Relaxed surfaces of Ge2Te3 (R-3m)

Miller indices refer to the conventional cell with roughly a = 4.0 Å, c = 28.6 Å. A slab's termination, or an adsorbate's site, needn't be the most stable one. Unless it was free, the lattice is the bulk crystal's, which may come from another functional.

A (0001) slab (4 Ge and 6 Te atoms), relaxed in r2SCAN+rVV10 with the first 4 atoms held:
10
Lattice="3.9714 0 0 -1.9857 3.4393 0 0 0 31.2513" pbc="T T F"
Ge 0 0 12.454
Te 1.986 1.146 14.03
Te 0 2.293 17.222
Ge 0 0 18.797
Te 0 0 7.173
Ge 1.986 1.146 8.736
Te 0 2.293 10.594
Te 1.986 1.146 20.658
Ge 0 2.293 22.516
Te 0 0 24.078

A (0 1 -1 11) slab (12 Ge and 18 Te atoms), relaxed in r2SCAN+rVV10 with the first 14 atoms held:
30
Lattice="3.9714 0 0 1.9857 16.1516 0 0 0 27.5265" pbc="T T F"
Ge 3.971 7.476 11.287
Te 1.986 14.931 11.428
Te 1.986 9.356 11.801
Ge 1.986 0.659 11.942
Te 3.971 2.725 12.689
Ge 1.986 4.791 13.436
Te 3.971 12.245 13.577
Te 3.971 6.671 13.95
Ge 1.986 14.125 14.091
Te 1.986 0.039 14.838
Ge 3.971 2.106 15.585
Te 1.986 9.56 15.726
Te 1.986 3.985 16.099
Ge 3.971 11.44 16.24
Te 3.971 4.465 7.131
Ge 1.986 6.234 7.982
Te 3.971 8.297 8.07
Te 1.986 1.464 9.213
Ge 1.986 10.208 9.278
Te 3.971 11.988 9.27
Ge 3.971 3.309 9.732
Te 1.986 5.411 10.499
Te 1.986 13.505 17.028
Ge 3.971 15.606 17.795
Ge 1.986 8.708 18.248
Te 3.971 1.3 18.314
Te 3.971 6.928 18.257
Te 3.971 10.619 19.456
Ge 1.986 12.682 19.545
Te 3.971 14.451 20.396
